Relaxed structures from a DFT study of MoOCl4 adsorbed on Mo(110), with half a layer of O in threefold hollows (2×1)

They can include metastable forms and reference structures, such as a clean host or a free molecule. Learned potentials proposed many of the starting structures, and made any amorphous part.

A slab (Cl4Mo65O9), relaxed in r2SCAN+rVV10 with the first 32 atoms held:
78
Lattice="10.8912 0 0 -3.6304 10.2683 0 0 0 29" pbc="T T F"
Mo 0.908 1.284 5
Mo 3.63 1.284 5
Mo 6.353 1.284 5
Mo 9.076 1.284 5
Mo 0 3.851 5
Mo 2.723 3.851 5
Mo 5.446 3.851 5
Mo 8.168 3.851 5
Mo -0.908 6.418 5
Mo 1.815 6.418 5
Mo 4.538 6.418 5
Mo 7.261 6.418 5
Mo -1.815 8.985 5
Mo 0.908 8.985 5
Mo 3.63 8.985 5
Mo 6.353 8.985 5
Mo 0 0 7.223
Mo 2.723 0 7.223
Mo 5.446 0 7.223
Mo 8.168 0 7.223
Mo -0.908 2.567 7.223
Mo 1.815 2.567 7.223
Mo 4.538 2.567 7.223
Mo 7.261 2.567 7.223
Mo -1.815 5.134 7.223
Mo 0.908 5.134 7.223
Mo 3.63 5.134 7.223
Mo 6.353 5.134 7.223
Mo -2.723 7.701 7.223
Mo 0 7.701 7.223
Mo 2.723 7.701 7.223
Mo 5.446 7.701 7.223
Mo 9.057 1.296 9.405
Mo 8.154 3.868 9.42
Mo 7.245 6.442 9.425
Mo 0.888 8.998 9.425
Mo 6.328 9.002 9.421
Mo 0.892 1.283 9.47
Mo 3.615 1.306 9.457
Mo 6.334 1.305 9.488
Mo -0.004 3.847 9.471
Mo 2.704 3.842 9.454
Mo 5.446 3.873 9.481
Mo -0.917 6.423 9.479
Mo 1.808 6.427 9.454
Mo 4.531 6.438 9.489
Mo -1.822 8.994 9.478
Mo 3.618 9.004 9.465
Mo 5.346 0.028 11.639
Mo 10.762 0.093 11.607
Mo 9.892 2.663 11.61
Mo 8.983 5.238 11.613
Mo 8.032 7.774 11.643
Mo 7.299 2.538 11.671
Mo 1.821 2.565 11.746
Mo 4.463 2.624 11.722
Mo 0.903 5.13 11.727
Mo 3.562 5.146 11.656
Mo 6.374 5.099 11.687
Mo 5.438 7.646 11.69
Mo -0.047 7.716 11.667
Mo 2.548 7.806 11.682
Mo -0.925 10.246 11.684
Mo 4.546 10.227 11.667
O 1.253 0.865 12.805
O 6.74 0.907 12.783
O 0.357 3.487 12.832
O 5.985 3.485 12.834
O -0.524 6.098 12.809
O -1.461 8.635 12.806
O 4.068 8.652 12.792
O 4.995 6.039 12.933
O 2.377 6.173 12.986
Cl 3.26 2.772 13.884
Mo 3.573 5.303 14.445
Cl 3.734 7.374 15.394
Cl 5.332 4.544 15.64
Cl 1.742 4.84 15.688

A slab (Cl4Mo65O9), relaxed in r2SCAN+rVV10 with the first 32 atoms held:
78
Lattice="10.8912 0 0 -3.6304 10.2683 0 0 0 29" pbc="T T F"
Mo 0.908 1.284 5
Mo 3.63 1.284 5
Mo 6.353 1.284 5
Mo 9.076 1.284 5
Mo 0 3.851 5
Mo 2.723 3.851 5
Mo 5.446 3.851 5
Mo 8.168 3.851 5
Mo -0.908 6.418 5
Mo 1.815 6.418 5
Mo 4.538 6.418 5
Mo 7.261 6.418 5
Mo -1.815 8.985 5
Mo 0.908 8.985 5
Mo 3.63 8.985 5
Mo 6.353 8.985 5
Mo 0 0 7.223
Mo 2.723 0 7.223
Mo 5.446 0 7.223
Mo 8.168 0 7.223
Mo -0.908 2.567 7.223
Mo 1.815 2.567 7.223
Mo 4.538 2.567 7.223
Mo 7.261 2.567 7.223
Mo -1.815 5.134 7.223
Mo 0.908 5.134 7.223
Mo 3.63 5.134 7.223
Mo 6.353 5.134 7.223
Mo -2.723 7.701 7.223
Mo 0 7.701 7.223
Mo 2.723 7.701 7.223
Mo 5.446 7.701 7.223
Mo 3.611 1.296 9.405
Mo 2.709 3.868 9.419
Mo 1.8 6.442 9.425
Mo 0.883 9.002 9.421
Mo 6.334 8.998 9.425
Mo 0.888 1.305 9.488
Mo 6.338 1.283 9.47
Mo 9.061 1.306 9.457
Mo 5.441 3.848 9.471
Mo 8.15 3.842 9.454
Mo 0.001 3.873 9.481
Mo -0.914 6.438 9.488
Mo 4.529 6.423 9.479
Mo 7.254 6.426 9.454
Mo -1.827 9.004 9.464
Mo 3.624 8.994 9.478
Mo 10.793 0.028 11.639
Mo 5.317 0.093 11.607
Mo 4.447 2.663 11.609
Mo 3.539 5.238 11.613
Mo 2.587 7.775 11.643
Mo 1.855 2.538 11.671
Mo 7.267 2.565 11.746
Mo 9.909 2.624 11.721
Mo 0.929 5.098 11.686
Mo 6.351 5.13 11.727
Mo 9.008 5.147 11.656
Mo -0.006 7.646 11.69
Mo 5.399 7.716 11.667
Mo 7.993 7.806 11.682
Mo -0.899 10.227 11.667
Mo 4.52 10.247 11.683
O 1.295 0.907 12.783
O 6.699 0.865 12.804
O 0.54 3.484 12.833
O 5.803 3.488 12.832
O 4.923 6.098 12.809
O 3.986 8.636 12.806
O -1.377 8.652 12.791
O -0.448 6.037 12.934
O 7.825 6.173 12.985
Cl 8.706 2.77 13.884
Mo -1.86 5.299 14.443
Cl -1.678 7.37 15.391
Cl -0.109 4.528 15.642
Cl 7.199 4.851 15.69

A slab (Cl4Mo65O9), relaxed in r2SCAN+rVV10 with the first 32 atoms held:
78
Lattice="10.8912 0 0 -3.6304 10.2683 0 0 0 29" pbc="T T F"
Mo 0.908 1.284 5
Mo 3.63 1.284 5
Mo 6.353 1.284 5
Mo 9.076 1.284 5
Mo 0 3.851 5
Mo 2.723 3.851 5
Mo 5.446 3.851 5
Mo 8.168 3.851 5
Mo -0.908 6.418 5
Mo 1.815 6.418 5
Mo 4.538 6.418 5
Mo 7.261 6.418 5
Mo -1.815 8.985 5
Mo 0.908 8.985 5
Mo 3.63 8.985 5
Mo 6.353 8.985 5
Mo 0 0 7.223
Mo 2.723 0 7.223
Mo 5.446 0 7.223
Mo 8.168 0 7.223
Mo -0.908 2.567 7.223
Mo 1.815 2.567 7.223
Mo 4.538 2.567 7.223
Mo 7.261 2.567 7.223
Mo -1.815 5.134 7.223
Mo 0.908 5.134 7.223
Mo 3.63 5.134 7.223
Mo 6.353 5.134 7.223
Mo -2.723 7.701 7.223
Mo 0 7.701 7.223
Mo 2.723 7.701 7.223
Mo 5.446 7.701 7.223
Mo 3.604 1.301 9.413
Mo 9.064 1.302 9.423
Mo 2.709 3.861 9.404
Mo 8.147 3.864 9.443
Mo 1.809 6.428 9.41
Mo 0.905 9.001 9.419
Mo 6.347 8.992 9.449
Mo 0.902 1.302 9.469
Mo 6.346 1.294 9.475
Mo -0.014 3.87 9.482
Mo 5.436 3.855 9.48
Mo -0.924 6.428 9.473
Mo 4.522 6.42 9.468
Mo 7.25 6.427 9.467
Mo -1.829 8.996 9.505
Mo 3.632 8.994 9.483
Mo 5.313 0.119 11.605
Mo 4.422 2.635 11.625
Mo 9.873 2.602 11.633
Mo 0.942 5.078 11.642
Mo 3.517 5.237 11.606
Mo 0.075 7.726 11.616
Mo 8.137 0.002 11.66
Mo 10.744 0.091 11.672
Mo 1.831 2.516 11.679
Mo 7.256 2.546 11.687
Mo 6.341 5.122 11.727
Mo 8.926 5.139 11.7
Mo 2.632 7.732 11.68
Mo 5.435 7.707 11.711
Mo 8.11 7.74 11.714
Mo -0.913 10.238 11.669
O 1.365 0.933 12.826
O 6.738 0.929 12.797
O 0.394 3.472 12.778
O 5.802 3.455 12.809
O -0.416 6.045 12.77
O 4.906 6.038 12.831
O 4.004 8.67 12.797
O -1.278 8.571 12.893
Cl 6.802 8.709 13.613
Cl 8.022 5.387 14.093
Cl 1.286 8.039 14.095
Mo -1.057 7.152 14.498
O -1.831 8.15 15.568
Cl -0.126 5.526 15.835

A slab (Cl4Mo65O9), relaxed in r2SCAN+rVV10 with the first 32 atoms held:
78
Lattice="10.8912 0 0 -3.6304 10.2683 0 0 0 29" pbc="T T F"
Mo 0.908 1.284 5
Mo 3.63 1.284 5
Mo 6.353 1.284 5
Mo 9.076 1.284 5
Mo 0 3.851 5
Mo 2.723 3.851 5
Mo 5.446 3.851 5
Mo 8.168 3.851 5
Mo -0.908 6.418 5
Mo 1.815 6.418 5
Mo 4.538 6.418 5
Mo 7.261 6.418 5
Mo -1.815 8.985 5
Mo 0.908 8.985 5
Mo 3.63 8.985 5
Mo 6.353 8.985 5
Mo 0 0 7.223
Mo 2.723 0 7.223
Mo 5.446 0 7.223
Mo 8.168 0 7.223
Mo -0.908 2.567 7.223
Mo 1.815 2.567 7.223
Mo 4.538 2.567 7.223
Mo 7.261 2.567 7.223
Mo -1.815 5.134 7.223
Mo 0.908 5.134 7.223
Mo 3.63 5.134 7.223
Mo 6.353 5.134 7.223
Mo -2.723 7.701 7.223
Mo 0 7.701 7.223
Mo 2.723 7.701 7.223
Mo 5.446 7.701 7.223
Mo 3.634 1.294 9.414
Mo 9.076 1.292 9.435
Mo 2.705 3.871 9.397
Mo 8.151 3.874 9.445
Mo 1.79 6.433 9.419
Mo 0.896 9.003 9.423
Mo 6.348 9.003 9.438
Mo 0.907 1.296 9.469
Mo 6.356 1.293 9.487
Mo 5.433 3.845 9.455
Mo -0.018 3.866 9.485
Mo -0.934 6.437 9.514
Mo 4.539 6.422 9.471
Mo 7.25 6.421 9.456
Mo -1.831 9.004 9.489
Mo 3.608 9.008 9.481
Mo 9.895 2.637 11.624
Mo 4.449 2.694 11.578
Mo 3.515 5.193 11.609
Mo 2.56 7.792 11.61
Mo -0.885 10.266 11.592
Mo 5.32 0.037 11.743
Mo 1.842 2.541 11.651
Mo 7.274 2.538 11.684
Mo 0.938 5.1 11.674
Mo 6.342 5.12 11.719
Mo 9.014 5.142 11.713
Mo 0.001 7.673 11.684
Mo 5.393 7.668 11.656
Mo 7.977 7.708 11.683
Mo 4.535 10.241 11.672
Mo 7.102 10.262 11.726
O 1.438 0.924 12.831
O 6.835 0.939 12.828
O 5.849 3.443 12.815
O 0.433 3.466 12.792
O -0.391 6.058 12.824
O 4.85 6.053 12.79
O 3.992 8.611 12.787
O -1.386 8.684 12.895
Cl 7.762 5.986 13.664
Cl 4.256 0.307 14.119
Cl 6.859 9.497 14.181
Mo -1.645 9.789 14.64
O -1.428 8.583 15.746
Cl 1.635 1.424 15.886

A slab (Cl4Mo65O9), relaxed in r2SCAN+rVV10 with the first 32 atoms held:
78
Lattice="10.8912 0 0 -3.6304 10.2683 0 0 0 29" pbc="T T F"
Mo 0.908 1.284 5
Mo 3.63 1.284 5
Mo 6.353 1.284 5
Mo 9.076 1.284 5
Mo 0 3.851 5
Mo 2.723 3.851 5
Mo 5.446 3.851 5
Mo 8.168 3.851 5
Mo -0.908 6.418 5
Mo 1.815 6.418 5
Mo 4.538 6.418 5
Mo 7.261 6.418 5
Mo -1.815 8.985 5
Mo 0.908 8.985 5
Mo 3.63 8.985 5
Mo 6.353 8.985 5
Mo 0 0 7.223
Mo 2.723 0 7.223
Mo 5.446 0 7.223
Mo 8.168 0 7.223
Mo -0.908 2.567 7.223
Mo 1.815 2.567 7.223
Mo 4.538 2.567 7.223
Mo 7.261 2.567 7.223
Mo -1.815 5.134 7.223
Mo 0.908 5.134 7.223
Mo 3.63 5.134 7.223
Mo 6.353 5.134 7.223
Mo -2.723 7.701 7.223
Mo 0 7.701 7.223
Mo 2.723 7.701 7.223
Mo 5.446 7.701 7.223
Mo 3.619 1.301 9.404
Mo 9.06 1.274 9.439
Mo 2.71 3.87 9.407
Mo 1.793 6.438 9.415
Mo 0.889 8.998 9.414
Mo 6.348 9.002 9.448
Mo 0.911 1.303 9.474
Mo 6.349 1.281 9.475
Mo 5.439 3.849 9.463
Mo -0.013 3.883 9.473
Mo 8.15 3.871 9.463
Mo -0.929 6.436 9.502
Mo 4.536 6.427 9.47
Mo 7.251 6.431 9.451
Mo -1.824 9.015 9.479
Mo 3.619 8.985 9.476
Mo 5.342 0.1 11.61
Mo 9.908 2.58 11.596
Mo 4.455 2.679 11.601
Mo 3.486 5.201 11.612
Mo 2.572 7.78 11.621
Mo 10.809 0.024 11.743
Mo 1.854 2.509 11.662
Mo 7.245 2.578 11.719
Mo 0.908 5.064 11.677
Mo 6.297 5.157 11.709
Mo -0.005 7.631 11.68
Mo 5.386 7.698 11.659
Mo 8.026 7.772 11.681
Mo -0.868 10.222 11.667
Mo 4.536 10.265 11.716
Mo 8.953 5.194 11.763
O 1.444 0.921 12.835
O 6.737 0.912 12.821
O 5.814 3.495 12.835
O 4.828 6.084 12.786
O -1.353 8.629 12.815
O 3.968 8.601 12.796
O 0.458 3.397 12.883
O -0.37 6.033 12.867
O 8.826 3.51 13.094
Cl 7.696 6.206 13.665
Cl 9.778 0.151 14.041
Mo 9.943 2.505 14.307
Cl 8.227 2.302 15.79
Cl 0.701 2.96 15.767

A slab (Cl4Mo65O9, net moment 2 μB), relaxed in r2SCAN+rVV10 with the first 32 atoms held:
78
Lattice="10.8912 0 0 -3.6304 10.2683 0 0 0 29" pbc="T T F"
Mo 0.908 1.284 5
Mo 3.63 1.284 5
Mo 6.353 1.284 5
Mo 9.076 1.284 5
Mo 0 3.851 5
Mo 2.723 3.851 5
Mo 5.446 3.851 5
Mo 8.168 3.851 5
Mo -0.908 6.418 5
Mo 1.815 6.418 5
Mo 4.538 6.418 5
Mo 7.261 6.418 5
Mo -1.815 8.985 5
Mo 0.908 8.985 5
Mo 3.63 8.985 5
Mo 6.353 8.985 5
Mo 0 0 7.223
Mo 2.723 0 7.223
Mo 5.446 0 7.223
Mo 8.168 0 7.223
Mo -0.908 2.567 7.223
Mo 1.815 2.567 7.223
Mo 4.538 2.567 7.223
Mo 7.261 2.567 7.223
Mo -1.815 5.134 7.223
Mo 0.908 5.134 7.223
Mo 3.63 5.134 7.223
Mo 6.353 5.134 7.223
Mo -2.723 7.701 7.223
Mo 0 7.701 7.223
Mo 2.723 7.701 7.223
Mo 5.446 7.701 7.223
Mo 9.057 1.294 9.406
Mo 2.705 3.843 9.447
Mo 8.156 3.868 9.421
Mo 1.803 6.43 9.448
Mo 7.242 6.439 9.427
Mo 0.888 8.998 9.425
Mo 6.327 8.995 9.426
Mo 0.889 1.279 9.467
Mo 3.615 1.305 9.454
Mo 6.337 1.301 9.487
Mo -0.006 3.849 9.465
Mo 5.452 3.861 9.483
Mo -0.916 6.424 9.48
Mo 4.522 6.428 9.504
Mo -1.822 8.995 9.477
Mo 3.618 9 9.476
Mo 5.35 0.033 11.639
Mo 10.774 0.105 11.614
Mo 9.896 2.671 11.606
Mo 3.564 5.146 11.611
Mo 8.984 5.24 11.615
Mo 8.038 7.783 11.642
Mo 7.301 2.543 11.672
Mo 1.815 2.576 11.733
Mo 4.469 2.638 11.712
Mo 0.903 5.147 11.714
Mo 6.377 5.116 11.692
Mo -0.037 7.718 11.673
Mo 5.454 7.668 11.698
Mo 2.552 7.793 11.68
Mo 4.552 10.236 11.671
Mo -0.912 10.26 11.69
O 1.274 0.889 12.81
O 6.746 0.913 12.785
O 0.352 3.498 12.823
O 5.979 3.492 12.825
O -0.522 6.102 12.809
O -1.454 8.645 12.805
O 4.066 8.644 12.793
O 4.972 6.04 12.907
O 2.419 6.087 13.03
Cl 3.216 3.079 13.832
Mo 3.561 5.676 14.696
Cl 3.845 7.747 15.556
Cl 5.379 4.724 15.653
Cl 1.82 5.195 16.052

A slab (Cl4Mo65O9, net moment 1.7 μB), relaxed in rev-vdW-DF2 with the first 32 atoms held:
78
Lattice="10.9054 0 0 -3.6351 10.2817 0 0 0 29.0377" pbc="T T F"
Mo 0.909 1.286 5.007
Mo 3.635 1.286 5.007
Mo 6.361 1.286 5.007
Mo 9.088 1.286 5.007
Mo 0 3.856 5.007
Mo 2.727 3.856 5.007
Mo 5.453 3.856 5.007
Mo 8.179 3.856 5.007
Mo -0.909 6.426 5.007
Mo 1.817 6.426 5.007
Mo 4.544 6.426 5.007
Mo 7.27 6.426 5.007
Mo -1.817 8.997 5.007
Mo 0.909 8.997 5.007
Mo 3.635 8.997 5.007
Mo 6.361 8.997 5.007
Mo 0 0 7.232
Mo 2.727 0 7.232
Mo 5.453 0 7.232
Mo 8.179 0 7.232
Mo -0.909 2.57 7.232
Mo 1.817 2.57 7.232
Mo 4.544 2.57 7.232
Mo 7.27 2.57 7.232
Mo -1.817 5.141 7.232
Mo 0.909 5.141 7.232
Mo 3.635 5.141 7.232
Mo 6.361 5.141 7.232
Mo -2.727 7.711 7.232
Mo 0 7.711 7.232
Mo 2.727 7.711 7.232
Mo 5.453 7.711 7.232
Mo 9.067 1.299 9.417
Mo 8.164 3.875 9.431
Mo 7.25 6.45 9.437
Mo 0.89 9.011 9.44
Mo 6.334 9.009 9.435
Mo 0.89 1.283 9.481
Mo 3.617 1.308 9.466
Mo 6.342 1.304 9.5
Mo 2.708 3.847 9.46
Mo -0.005 3.854 9.478
Mo 5.455 3.868 9.493
Mo -0.916 6.432 9.491
Mo 1.806 6.44 9.46
Mo 4.528 6.44 9.508
Mo -1.826 9.008 9.491
Mo 3.621 9.012 9.486
Mo 10.78 0.107 11.627
Mo 9.903 2.682 11.623
Mo 3.578 5.17 11.62
Mo 8.99 5.254 11.629
Mo 5.346 0.046 11.655
Mo 7.303 2.548 11.681
Mo 4.47 2.635 11.731
Mo 6.381 5.121 11.701
Mo 0.897 5.16 11.729
Mo -0.048 7.734 11.683
Mo 5.444 7.677 11.704
Mo 2.554 7.802 11.705
Mo 8.04 7.8 11.659
Mo 4.546 10.25 11.679
Mo -0.927 10.276 11.701
Mo 1.811 2.584 11.75
O 1.268 0.891 12.835
O 6.765 0.915 12.811
O -0.524 6.11 12.835
O -1.455 8.656 12.832
O 4.07 8.66 12.823
O 0.354 3.507 12.851
O 5.988 3.498 12.851
O 4.996 6.043 12.951
O 2.408 6.098 13.043
Cl 3.226 2.996 13.87
Mo 3.618 5.562 14.636
Cl 3.922 7.622 15.526
Cl 5.394 4.618 15.694
Cl 1.855 5.095 15.983

A slab (Cl4Mo65O9, net moment 1.9 μB), relaxed in vdW-DF2 with the first 32 atoms held:
78
Lattice="11.1831 0 0 -3.7277 10.5435 0 0 0 29.7772" pbc="T T F"
Mo 0.932 1.318 5.134
Mo 3.727 1.318 5.134
Mo 6.523 1.318 5.134
Mo 9.319 1.318 5.134
Mo 0 3.954 5.134
Mo 2.796 3.954 5.134
Mo 5.592 3.954 5.134
Mo 8.387 3.954 5.134
Mo -0.932 6.59 5.134
Mo 1.864 6.59 5.134
Mo 4.66 6.59 5.134
Mo 7.456 6.59 5.134
Mo -1.864 9.226 5.134
Mo 0.932 9.226 5.134
Mo 3.727 9.226 5.134
Mo 6.523 9.226 5.134
Mo 0 0 7.417
Mo 2.796 0 7.417
Mo 5.592 0 7.417
Mo 8.387 0 7.417
Mo -0.932 2.636 7.417
Mo 1.864 2.636 7.417
Mo 4.66 2.636 7.417
Mo 7.456 2.636 7.417
Mo -1.864 5.272 7.417
Mo 0.932 5.272 7.417
Mo 3.727 5.272 7.417
Mo 6.523 5.272 7.417
Mo -2.796 7.907 7.417
Mo 0 7.907 7.417
Mo 2.796 7.907 7.417
Mo 5.592 7.907 7.417
Mo 0.915 1.314 9.723
Mo 3.712 1.344 9.712
Mo 6.504 1.34 9.746
Mo 9.297 1.332 9.656
Mo 2.778 3.943 9.701
Mo -0.001 3.95 9.723
Mo 5.6 3.967 9.737
Mo 8.372 3.973 9.672
Mo -0.936 6.594 9.733
Mo 1.852 6.605 9.702
Mo 7.436 6.615 9.676
Mo -1.865 9.236 9.732
Mo 0.911 9.239 9.676
Mo 3.714 9.242 9.733
Mo 6.494 9.238 9.674
Mo 4.645 6.6 9.759
Mo 11.043 0.108 11.921
Mo 10.14 2.744 11.919
Mo 3.659 5.285 11.911
Mo 9.205 5.384 11.923
Mo 5.477 0.024 11.956
Mo 7.504 2.603 11.986
Mo 4.565 2.725 12.035
Mo 6.567 5.248 12.005
Mo 0.937 5.272 12.021
Mo -0.027 7.911 11.987
Mo 5.614 7.868 12.009
Mo 2.595 8.007 12.001
Mo 8.233 7.996 11.953
Mo -0.925 10.521 12.003
Mo 4.686 10.508 11.983
Mo 1.881 2.633 12.056
O 1.296 0.892 13.124
O 6.922 0.926 13.106
O 0.359 3.576 13.14
O -0.536 6.245 13.128
O -1.491 8.859 13.127
O 4.184 8.873 13.11
O 6.148 3.585 13.152
O 5.126 6.199 13.229
O 2.531 6.222 13.419
Cl 3.305 3.066 14.274
Mo 3.638 5.888 15.131
Cl 3.945 8.013 15.967
Cl 5.486 4.891 16.096
Cl 1.865 5.382 16.513

A slab (Cl4Mo65O9), relaxed in rev-vdW-DF2 with the first 32 atoms held:
78
Lattice="10.9054 0 0 -3.6351 10.2817 0 0 0 29.0377" pbc="T T F"
Mo 0.909 1.286 5.007
Mo 3.635 1.286 5.007
Mo 6.361 1.286 5.007
Mo 9.088 1.286 5.007
Mo 0 3.856 5.007
Mo 2.727 3.856 5.007
Mo 5.453 3.856 5.007
Mo 8.179 3.856 5.007
Mo -0.909 6.426 5.007
Mo 1.817 6.426 5.007
Mo 4.544 6.426 5.007
Mo 7.27 6.426 5.007
Mo -1.817 8.997 5.007
Mo 0.909 8.997 5.007
Mo 3.635 8.997 5.007
Mo 6.361 8.997 5.007
Mo 0 0 7.232
Mo 2.727 0 7.232
Mo 5.453 0 7.232
Mo 8.179 0 7.232
Mo -0.909 2.57 7.232
Mo 1.817 2.57 7.232
Mo 4.544 2.57 7.232
Mo 7.27 2.57 7.232
Mo -1.817 5.141 7.232
Mo 0.909 5.141 7.232
Mo 3.635 5.141 7.232
Mo 6.361 5.141 7.232
Mo -2.727 7.711 7.232
Mo 0 7.711 7.232
Mo 2.727 7.711 7.232
Mo 5.453 7.711 7.232
Mo 3.637 1.298 9.423
Mo 9.088 1.295 9.448
Mo 2.707 3.877 9.408
Mo 1.789 6.442 9.431
Mo 0.895 9.015 9.434
Mo 0.903 1.296 9.482
Mo 6.363 1.294 9.499
Mo -0.02 3.871 9.498
Mo 5.441 3.851 9.467
Mo 8.159 3.879 9.456
Mo -0.936 6.445 9.525
Mo 4.544 6.43 9.483
Mo 7.259 6.429 9.467
Mo -1.836 9.013 9.497
Mo 3.612 9.019 9.494
Mo 6.354 9.016 9.45
Mo 9.908 2.646 11.643
Mo 4.454 2.7 11.594
Mo 3.514 5.21 11.624
Mo 2.562 7.811 11.629
Mo -0.906 10.277 11.593
Mo 1.842 2.55 11.661
Mo 7.277 2.547 11.697
Mo 0.933 5.113 11.686
Mo 6.341 5.131 11.732
Mo 9.026 5.151 11.725
Mo -0.007 7.691 11.699
Mo 5.393 7.684 11.67
Mo 7.986 7.724 11.693
Mo 4.532 10.259 11.684
Mo 5.316 0.048 11.76
Mo 7.107 10.28 11.751
O 0.444 3.474 12.819
O 5.856 3.452 12.841
O -0.39 6.069 12.849
O 4.857 6.064 12.817
O 4.001 8.625 12.816
O 1.45 0.934 12.859
O 6.846 0.943 12.853
O -1.381 8.703 12.926
Cl 7.769 5.999 13.673
Cl 4.292 0.285 14.162
Cl 6.882 9.541 14.214
Mo -1.628 9.819 14.665
O -1.436 8.604 15.786
Cl 1.685 1.445 15.915

A slab (Cl4Mo65O9), relaxed in vdW-DF2 with the first 32 atoms held:
78
Lattice="11.1831 0 0 -3.7277 10.5435 0 0 0 29.7772" pbc="T T F"
Mo 0.932 1.318 5.134
Mo 3.727 1.318 5.134
Mo 6.523 1.318 5.134
Mo 9.319 1.318 5.134
Mo 0 3.954 5.134
Mo 2.796 3.954 5.134
Mo 5.592 3.954 5.134
Mo 8.387 3.954 5.134
Mo -0.932 6.59 5.134
Mo 1.864 6.59 5.134
Mo 4.66 6.59 5.134
Mo 7.456 6.59 5.134
Mo -1.864 9.226 5.134
Mo 0.932 9.226 5.134
Mo 3.727 9.226 5.134
Mo 6.523 9.226 5.134
Mo 0 0 7.417
Mo 2.796 0 7.417
Mo 5.592 0 7.417
Mo 8.387 0 7.417
Mo -0.932 2.636 7.417
Mo 1.864 2.636 7.417
Mo 4.66 2.636 7.417
Mo 7.456 2.636 7.417
Mo -1.864 5.272 7.417
Mo 0.932 5.272 7.417
Mo 3.727 5.272 7.417
Mo 6.523 5.272 7.417
Mo -2.796 7.907 7.417
Mo 0 7.907 7.417
Mo 2.796 7.907 7.417
Mo 5.592 7.907 7.417
Mo 2.773 3.975 9.646
Mo 0.928 1.331 9.729
Mo 3.735 1.332 9.661
Mo 6.529 1.327 9.743
Mo 9.325 1.329 9.692
Mo -0.019 3.973 9.743
Mo 5.583 3.952 9.709
Mo 8.367 3.98 9.696
Mo 1.837 6.606 9.674
Mo 4.664 6.594 9.725
Mo 7.447 6.594 9.715
Mo -1.879 9.242 9.743
Mo 0.92 9.246 9.669
Mo 6.517 9.249 9.693
Mo 3.708 9.251 9.734
Mo -0.955 6.608 9.772
Mo 10.14 2.727 11.939
Mo 4.55 2.773 11.883
Mo 3.591 5.322 11.921
Mo 2.602 8.019 11.92
Mo -0.915 10.519 11.878
Mo 1.905 2.594 11.966
Mo 7.477 2.595 11.996
Mo 0.977 5.228 11.992
Mo 6.525 5.246 12.031
Mo 9.239 5.268 12.034
Mo 0.007 7.872 12.006
Mo 5.549 7.862 11.969
Mo 8.171 7.932 11.997
Mo 4.669 10.507 11.984
Mo 5.432 0.028 12.07
Mo 7.276 10.523 12.065
O 7.018 0.954 13.143
O 0.456 3.544 13.118
O 5.998 3.522 13.13
O -0.4 6.212 13.147
O 4.971 6.2 13.104
O 4.105 8.825 13.103
O 1.513 0.935 13.161
O -1.411 8.929 13.248
Cl 7.979 6.131 14.078
Cl 4.456 0.172 14.624
Cl 7.06 9.816 14.644
Mo -1.644 10.003 15.078
O -1.475 8.752 16.188
Cl 1.786 1.418 16.342
